Relaxed surfaces of Sr2NiO4 (Pbam)

Miller indices refer to the conventional cell with roughly a = 6.0 Å, b = 9.8 Å, c = 3.1 Å. A slab's termination, or an adsorbate's site, needn't be the most stable one. Unless it was free, the lattice is the bulk crystal's, which may come from another functional.

A (001) slab (8 Ni, 32 O and 16 Sr atoms), relaxed in r2SCAN with the first 22 atoms held:
56
Lattice="6.0259 0 0 0 9.6288 0 0 0 28.1898" pbc="T T F"
O 1.134 0.486 12.496
Sr 3.487 1.732 12.496
Sr 0.474 3.083 12.496
O 4.147 4.328 12.496
O 1.879 5.3 12.496
Sr 5.552 6.546 12.496
Sr 2.539 7.897 12.496
O 4.892 9.143 12.496
Ni 0 0 14.095
O 5.293 1.714 14.095
O 2.28 3.101 14.095
Ni 3.013 4.814 14.095
O 3.746 6.528 14.095
O 0.733 7.915 14.095
O 1.134 0.486 15.694
Sr 3.487 1.732 15.694
Sr 0.474 3.083 15.694
O 4.147 4.328 15.694
O 1.879 5.3 15.694
Sr 5.552 6.546 15.694
Sr 2.539 7.897 15.694
O 4.892 9.143 15.694
O 3.497 5.936 7.911
O 1.569 0.452 8.402
O 4.77 3.736 8.522
Ni 3.215 4.509 8.916
Sr 3.859 1.441 9.042
Sr 0.758 2.766 9.045
Sr 5.526 6.403 9.115
Sr 2.567 7.801 9.165
O 4.8 8.96 9.632
O 1.699 5.261 9.697
O 1.562 0.477 9.87
O 2.675 3.13 10.448
O 5.401 1.692 10.832
O 3.773 6.524 10.893
O 0.757 7.805 10.85
Ni 0.016 9.535 10.987
Ni 2.941 4.893 11.074
Ni 0.072 0.079 17.115
Ni 2.997 4.72 17.203
O 5.266 1.709 17.297
O 2.256 2.99 17.339
O 3.638 6.507 17.358
O 0.338 7.944 17.742
O 1.451 5.292 18.319
O 1.314 0.446 18.493
O 4.239 4.145 18.557
Sr 0.446 2.986 19.024
Sr 3.513 1.589 19.075
Sr 5.18 6.256 19.148
Sr 2.255 7.581 19.144
Ni 5.824 9.324 19.274
O 4.269 8.551 19.667
O 1.444 5.267 19.787
O 5.542 1.122 20.279

A (001) slab (8 Ni, 32 O and 16 Sr atoms), relaxed in r2SCAN with the first 28 atoms held:
56
Lattice="6.0259 0 0 0 9.6288 0 0 0 26.591" pbc="T T F"
Ni 0 0 10.897
O 5.293 1.714 10.897
O 2.28 3.101 10.897
Ni 3.013 4.814 10.897
O 3.746 6.528 10.897
O 0.733 7.915 10.897
O 1.134 0.486 12.496
Sr 3.487 1.732 12.496
Sr 0.474 3.083 12.496
O 4.147 4.328 12.496
O 1.879 5.3 12.496
Sr 5.552 6.546 12.496
Sr 2.539 7.897 12.496
O 4.892 9.143 12.496
Ni 0 0 14.095
O 5.293 1.714 14.095
O 2.28 3.101 14.095
Ni 3.013 4.814 14.095
O 3.746 6.528 14.095
O 0.733 7.915 14.095
O 1.134 0.486 15.694
Sr 3.487 1.732 15.694
Sr 0.474 3.083 15.694
O 4.147 4.328 15.694
O 1.879 5.3 15.694
Sr 5.552 6.546 15.694
Sr 2.539 7.897 15.694
O 4.892 9.143 15.694
O 5.27 1.473 7.669
O 2.257 3.341 7.669
O 3.769 6.288 7.669
O 0.756 8.156 7.669
Ni 0 0 8.176
Ni 3.013 4.814 8.176
Sr 3.414 1.759 9.098
Sr 0.401 3.055 9.098
Sr 5.625 6.574 9.098
Sr 2.612 7.87 9.098
O 1.198 0.466 9.463
O 4.211 4.349 9.463
O 1.815 5.28 9.463
O 4.828 9.163 9.463
Ni 0 0 17.27
Ni 3.013 4.814 17.27
O 5.318 1.732 17.351
O 2.305 3.082 17.351
O 3.721 6.547 17.351
O 0.708 7.896 17.351
O 1.377 0.554 18.63
O 4.39 4.26 18.63
O 1.636 5.369 18.63
O 4.649 9.075 18.63
Sr 3.569 1.691 18.875
Sr 0.556 3.123 18.875
Sr 5.47 6.505 18.875
Sr 2.457 7.938 18.875

A (101) slab (8 Ni, 32 O and 16 Sr atoms), relaxed in r2SCAN with the first 22 atoms held:
56
Lattice="6.8216 0 0 0 9.6288 0 0 0 26.4755" pbc="T T F"
O 5.575 0.486 11.056
O 6.233 5.3 11.405
O 3.176 1.714 11.593
Sr 6.816 7.897 11.714
Ni 3.824 0 11.937
Sr 0.832 1.732 12.159
O 4.472 7.915 12.28
O 1.415 4.328 12.468
O 2.073 9.143 12.817
O 5.838 3.101 13.005
Sr 2.656 6.546 13.127
Ni 6.486 4.814 13.349
Sr 3.494 3.083 13.571
O 0.312 6.528 13.693
O 4.077 0.486 13.88
O 4.735 5.3 14.23
O 1.678 1.714 14.417
Sr 5.317 7.897 14.539
Ni 2.326 0 14.761
Sr 6.155 1.732 14.983
O 2.973 7.915 15.105
O 6.738 4.328 15.293
O 2.052 3.222 7.329
Sr 6.585 2.605 7.666
O 3.057 6.273 7.912
Ni 2.552 4.65 8.158
O 0.313 0.491 8.636
Sr 1.422 7.907 8.643
O 4.771 1.655 8.726
Sr 2.469 1.679 9.237
Ni 5.424 0.038 9.318
O 6.02 7.937 9.388
O 2.828 4.328 9.87
O 0.472 3.19 10.019
O 3.587 9.129 9.972
Sr 4.193 6.645 10.086
Sr 5.021 3.129 10.718
Ni 1.13 4.803 10.672
O 1.761 6.558 10.749
O 0.603 9.103 15.465
O 4.389 3.001 16.004
Sr 1.141 6.422 15.952
Ni 5.012 4.825 16.099
Sr 2.016 3.026 16.517
O 5.568 6.572 16.546
O 3.244 5.287 16.583
O 2.522 0.408 16.669
O 0.279 1.61 17.261
Ni 0.718 9.478 17.299
Sr 3.63 7.933 17.36
O 5.907 4.379 17.818
O 1.347 7.837 17.994
O 5.809 9.127 18.032
Sr 5.088 2.066 18.176
Sr 6.286 6.741 18.777
O 5.229 4.421 19.095

A (111) slab (8 Ni, 32 O and 16 Sr atoms), relaxed in r2SCAN with the first 26 atoms held:
56
Lattice="6.8216 0 0 1.4987 10.0345 0 0 0 25.4945" pbc="T T F"
O 5.838 1.084 10.58
Sr 6.816 6.05 10.691
O 5.575 8.364 10.684
Sr 3.494 0.908 11.118
O 4.472 5.908 11.24
Ni 6.486 2.632 11.392
Ni 3.824 7.65 11.392
O 3.176 9.391 11.545
Sr 2.656 4.356 11.666
O 2.073 6.935 12.1
Sr 7.654 9.249 12.093
O 7.133 4.18 12.204
O 4.735 2.851 12.374
O 6.738 1.619 13.121
O 4.339 0.289 13.29
Sr 5.317 5.255 13.402
O 4.077 7.569 13.394
Sr 1.995 0.113 13.828
O 2.973 5.113 13.95
Ni 4.987 1.837 14.102
Ni 2.326 6.854 14.102
O 1.678 8.596 14.255
Sr 1.157 3.561 14.376
O 7.396 6.14 14.811
Sr 6.155 8.454 14.803
O 5.635 3.385 14.915
Sr 1.351 6.97 7.831
O 0.667 2.078 7.994
Sr 5.066 1.638 8.361
O 5.971 6.642 8.354
O 7.173 8.946 8.535
O 4.837 10.02 8.781
Ni 5.428 8.353 8.909
O 3.095 2.962 8.981
Sr 4.218 5.156 8.957
Ni 1.281 3.301 9.139
Sr 0.985 0.043 9.255
O 1.759 5.15 9.304
O 3.597 7.687 9.363
O 6.249 3.639 9.748
O 1.334 2.306 10.658
O 3.317 2.163 14.836
O 5.224 0.831 15.746
O 2.553 6.817 16.131
Sr 3.666 4.426 16.24
O 4.391 9.354 16.19
Ni 3.37 1.169 16.356
O 1.556 1.507 16.513
Sr 1.932 9.348 16.537
Ni 7.543 6.151 16.585
O 1.313 4.484 16.714
O 5.798 5.558 16.96
Sr 6.406 2.831 17.134
O 7.001 7.862 17.141
O 3.984 2.392 17.5
Sr 4.799 7.534 17.663

A (021) slab (8 Ni, 32 O and 16 Sr atoms), relaxed in r2SCAN with the first 20 atoms held:
56
Lattice="6.0259 0 0 0 11.5589 0 0 0 25.5163" pbc="T T F"
Sr 5.552 2.8 11.053
Sr 3.487 8.579 11.053
Ni 3.013 0.473 11.426
Ni 0 6.252 11.426
Sr 2.539 3.925 11.8
Sr 0.474 9.704 11.8
O 3.746 1.9 12.375
O 5.293 7.68 12.375
O 4.892 4.963 12.489
O 4.147 10.742 12.489
O 1.134 5.772 13.027
O 1.879 11.552 13.027
O 0.733 3.055 13.142
O 2.28 8.835 13.142
Sr 5.552 1.031 13.716
Sr 3.487 6.81 13.716
Ni 0 4.483 14.09
Ni 3.013 10.263 14.09
Sr 2.539 2.156 14.464
Sr 0.474 7.936 14.464
O 2.475 0.727 7.834
O 0.538 6.506 7.834
Sr 5.603 4.459 8.359
Sr 3.436 10.238 8.359
O 1.09 2.713 8.55
O 1.923 8.493 8.55
Sr 0.461 0.191 8.993
Sr 2.552 5.97 8.993
Ni 2.705 2.014 9.056
Ni 0.308 7.793 9.056
O 3.567 3.651 9.498
O 5.472 9.43 9.498
O 4.172 0.901 9.909
O 4.866 6.68 9.909
O 0.769 4.883 10.418
O 2.244 10.662 10.418
O 1.845 1.655 10.624
O 1.167 7.435 10.624
O 4.858 3.301 14.892
O 4.18 9.08 14.892
O 3.782 0.073 15.098
O 5.257 5.852 15.098
O 1.159 4.055 15.608
O 1.854 9.835 15.608
O 0.554 1.305 16.018
O 2.459 7.084 16.018
Ni 5.717 2.942 16.461
Sr 3.474 4.765 16.523
Ni 3.321 8.721 16.461
Sr 5.565 10.544 16.523
O 4.103 2.242 16.966
O 4.936 8.022 16.966
Sr 2.59 0.497 17.158
Sr 0.423 6.276 17.158
O 5.488 4.229 17.682
O 3.551 10.008 17.682
